Relaxed point defects in BiSc3S6 (P21/m)

Each is one defect in a periodic cell, named by the atoms that it adds and removes. Nearby atoms may have rearranged, and its site needn't be the most stable one. Unless it was free, the lattice is the bulk crystal's, which may come from another functional.

Sc in place of one S atom (Bi6S35Sc19, charge -2, atomic moments summing to 0.7 μB), loosely relaxed in r2SCAN:
60
Lattice="-10.7487 0 -0.002 3.659 0 -10.2483 0 -11.44 0" pbc="T T T"
Sc -3.62 -4.786 -10.167
Sc -3.461 -1.042 -10.15
Sc 0.127 -10.483 -10.113
Sc -3.453 -8.523 -10.141
S 2.183 -4.766 -9.928
S 1.991 -8.453 -9.846
S 1.997 -1.083 -9.838
Bi -6.132 -10.48 -9.668
S -2.323 -10.503 -9.058
S -2.299 -6.605 -9.02
S -2.303 -2.953 -9.023
Bi -7.488 -6.715 -8.221
Bi -7.472 -2.807 -8.212
S -4.816 -0.975 -7.851
S -4.801 -8.566 -7.849
S -4.931 -4.77 -7.848
S 0.559 -6.641 -7.662
S 0.561 -2.881 -7.662
S 0.471 -10.479 -7.588
Sc -3.543 -6.656 -6.771
Sc -3.541 -2.878 -6.779
Sc -3.444 -10.487 -6.75
Sc 0.457 -8.589 -5.983
S -7.728 -8.484 -6.039
S -7.76 -4.766 -5.971
S -7.728 -1.042 -6.039
Sc 0.454 -0.932 -5.983
Sc 0.398 -4.757 -5.91
S -2.171 -4.768 -5.658
S -2.131 -8.55 -5.608
S -2.132 -0.985 -5.613
Sc -7.376 -10.485 -4.569
S -4.846 -10.485 -4.564
S -4.986 -6.692 -4.572
S -4.987 -2.836 -4.577
Sc -7.568 -6.674 -4.252
Sc -7.569 -2.858 -4.262
S 0.763 -10.481 -4.226
S 0.636 -6.663 -4.215
S 0.634 -2.861 -4.219
Sc -3.662 -4.761 -3.465
Sc -3.582 -8.531 -3.439
Sc -3.582 -1.001 -3.445
S -7.455 -8.56 -2.568
S -7.474 -0.974 -2.565
S -7.701 -4.76 -2.514
S -2.323 -6.58 -2.376
S -2.322 -2.943 -2.375
S -2.211 -10.485 -2.277
Sc -8.747 -10.479 -2.018
Bi 0.368 -4.772 -1.942
Bi -0.164 -8.514 -1.68
Bi -0.147 -1.032 -1.662
S -4.861 -4.762 -1.19
S -4.718 -8.595 -1.098
S -4.721 -0.932 -1.104
S -9.326 -6.672 -0.283
S -9.325 -2.862 -0.277
Sc -3.561 -6.618 -0.03
Sc -3.566 -2.904 -0.031

Bi in place of one S atom (Bi7S35Sc18, charge -1), loosely relaxed in r2SCAN:
60
Lattice="-10.7487 0 -0.002 3.659 0 -10.2483 0 -11.44 0" pbc="T T T"
Sc -3.424 -8.52 -10.228
Sc -3.596 -4.784 -10.209
Sc -3.424 -1.047 -10.234
S 2.239 -4.768 -9.951
S 2.16 -8.551 -9.946
S 2.156 -0.984 -9.946
S -2.314 -10.5 -9.077
S -2.304 -6.622 -9.05
S -2.307 -2.938 -9.049
Bi -7.387 -6.669 -8.313
Bi -7.388 -2.849 -8.321
Bi -7.557 -10.478 -8.168
S -4.881 -8.551 -7.872
S -4.94 -4.772 -7.903
S -4.88 -0.993 -7.878
S 0.446 -10.484 -7.681
S 0.596 -6.678 -7.734
S 0.594 -2.847 -7.736
Sc -3.558 -10.491 -6.794
Sc -3.563 -6.663 -6.787
Sc -3.563 -2.877 -6.79
S -7.762 -8.572 -5.978
Sc 0.409 -8.552 -5.995
S -7.735 -4.767 -6.031
Sc 0.416 -4.761 -6.038
S -7.759 -0.965 -5.982
Sc 0.41 -0.974 -5.996
S -2.161 -8.574 -5.692
S -2.16 -4.771 -5.698
S -2.161 -0.967 -5.691
S -4.946 -6.676 -4.555
S -4.945 -2.859 -4.558
S -4.928 -10.486 -4.545
S 0.655 -10.485 -4.276
Sc -7.521 -6.659 -4.27
S 0.656 -6.616 -4.317
Sc -7.519 -2.878 -4.27
S 0.654 -2.912 -4.313
Sc -7.507 -10.493 -4.223
Sc -3.521 -8.562 -3.472
Sc -3.546 -4.767 -3.458
Sc -3.525 -0.973 -3.474
S -7.662 -8.556 -2.564
S -7.666 -0.982 -2.567
S -7.671 -4.767 -2.549
S -2.181 -10.488 -2.352
S -2.2 -6.64 -2.363
S -2.2 -2.893 -2.362
Bi 0.267 -8.601 -1.981
Bi 0.34 -4.768 -1.988
Bi 0.25 -0.924 -1.983
S -4.736 -8.565 -1.184
S -4.775 -4.763 -1.191
S -4.737 -0.957 -1.186
S -9.305 -6.651 -0.322
S -9.311 -2.88 -0.328
Bi -9.261 -10.49 -0.116
Sc -3.525 -6.648 -0.054
Sc -3.53 -2.869 -0.057
Sc -3.553 -10.477 -0.026

Bi in place of one Sc atom (Bi7S36Sc17, charge +2), relaxed in r2SCAN:
60
Lattice="-10.7487 0 -0.002 3.659 0 -10.2483 0 -11.44 0" pbc="T T T"
Sc -3.607 -8.54 -10.243
Sc -3.567 -4.78 -10.224
S 2.235 -8.579 -9.951
S 2.219 -4.772 -9.953
S 2.238 -0.954 -9.95
S -2.336 -10.487 -9.184
S -2.369 -6.683 -9.083
S -2.371 -2.867 -9.085
Bi -7.44 -10.477 -8.321
Bi -7.437 -6.669 -8.27
Bi -7.443 -2.87 -8.284
S -4.967 -8.521 -7.955
S -4.939 -1.041 -7.967
S -4.944 -4.77 -7.907
S 0.552 -10.48 -7.721
S 0.566 -6.671 -7.719
S 0.551 -2.859 -7.728
Bi -3.547 -10.501 -6.79
Sc -3.601 -6.627 -6.786
Sc -3.57 -2.927 -6.788
S -7.727 -8.578 -5.996
Sc 0.464 -8.572 -6.01
S -7.748 -4.769 -6.004
Sc 0.416 -4.767 -6.01
S -7.71 -0.955 -6.002
Sc 0.473 -0.95 -6.017
S -2.14 -8.518 -5.651
S -2.159 -4.782 -5.695
S -2.114 -1.036 -5.666
S -4.917 -10.479 -4.465
S -4.928 -6.674 -4.535
S -4.924 -2.845 -4.546
Sc -7.526 -10.489 -4.252
S 0.658 -10.485 -4.271
Sc -7.508 -6.672 -4.255
S 0.654 -6.67 -4.265
Sc -7.507 -2.866 -4.258
S 0.651 -2.862 -4.274
Sc -3.533 -4.755 -3.464
Sc -3.509 -8.541 -3.407
Sc -3.491 -0.99 -3.412
S -7.67 -0.957 -2.552
S -7.658 -8.573 -2.547
S -7.666 -4.761 -2.537
S -2.121 -10.487 -2.359
S -2.159 -6.664 -2.332
S -2.152 -2.871 -2.332
Bi 0.314 -8.576 -1.973
Bi 0.301 -4.752 -1.963
Bi 0.32 -0.935 -1.978
S -4.74 -4.773 -1.174
S -4.738 -8.599 -1.144
S -4.729 -0.936 -1.149
S -9.329 -10.481 -0.315
S -9.317 -6.666 -0.309
S -9.318 -2.856 -0.304
Sc -3.449 -10.486 -0.066
Sc -3.541 -6.663 -0.027
Sc -3.529 -2.869 -0.049
Sc -7.234 -1.002 -0.011

Bi in place of one Sc atom (Bi7S36Sc17, charge +1, atomic moments summing to 0.7 μB), relaxed in r2SCAN:
60
Lattice="-10.7487 0 -0.002 3.659 0 -10.2483 0 -11.44 0" pbc="T T T"
Sc -3.595 -8.543 -10.24
Sc -3.562 -4.783 -10.218
Sc -3.575 -1.009 -10.245
S 2.231 -8.578 -9.95
S 2.224 -4.77 -9.953
S 2.233 -0.956 -9.952
S -2.348 -10.492 -9.202
S -2.354 -6.681 -9.078
S -2.356 -2.877 -9.081
Bi -7.433 -10.485 -8.326
Bi -7.406 -6.671 -8.28
Bi -7.421 -2.868 -8.291
S -4.98 -8.494 -7.964
S -4.964 -1.056 -7.972
S -4.949 -4.77 -7.913
S 0.547 -10.481 -7.725
S 0.577 -6.669 -7.719
S 0.569 -2.859 -7.726
Bi -3.547 -10.501 -6.773
Sc -3.591 -6.629 -6.794
Sc -3.576 -2.913 -6.794
S -7.726 -8.582 -5.993
Sc 0.456 -8.57 -6.015
S -7.744 -4.768 -6.001
Sc 0.419 -4.764 -6.012
S -7.717 -0.951 -5.995
Sc 0.46 -0.956 -6.018
S -2.161 -4.772 -5.701
S -2.128 -8.482 -5.643
S -2.111 -1.067 -5.647
S -4.928 -6.672 -4.538
S -4.926 -2.854 -4.542
S -4.933 -10.484 -4.412
S 0.652 -10.485 -4.276
Sc -7.506 -6.669 -4.25
S 0.66 -6.668 -4.268
Sc -7.505 -2.867 -4.253
S 0.66 -2.86 -4.275
Sc -7.526 -10.489 -4.247
Sc -3.529 -4.761 -3.459
Sc -3.509 -8.542 -3.409
Sc -3.497 -0.991 -3.412
S -7.67 -8.574 -2.545
S -7.667 -4.763 -2.539
S -7.674 -0.958 -2.546
S -2.126 -10.487 -2.355
S -2.147 -6.659 -2.332
S -2.146 -2.876 -2.331
Bi 0.306 -8.575 -1.977
Bi 0.304 -4.754 -1.971
Bi 0.313 -0.938 -1.977
S -4.734 -8.574 -1.155
S -4.748 -4.769 -1.18
S -4.73 -0.955 -1.158
S -9.331 -10.481 -0.317
S -9.326 -6.661 -0.321
S -9.325 -2.863 -0.315
Sc -3.48 -10.483 -0.07
Sc -3.534 -6.652 -0.034
Sc -3.529 -2.876 -0.047
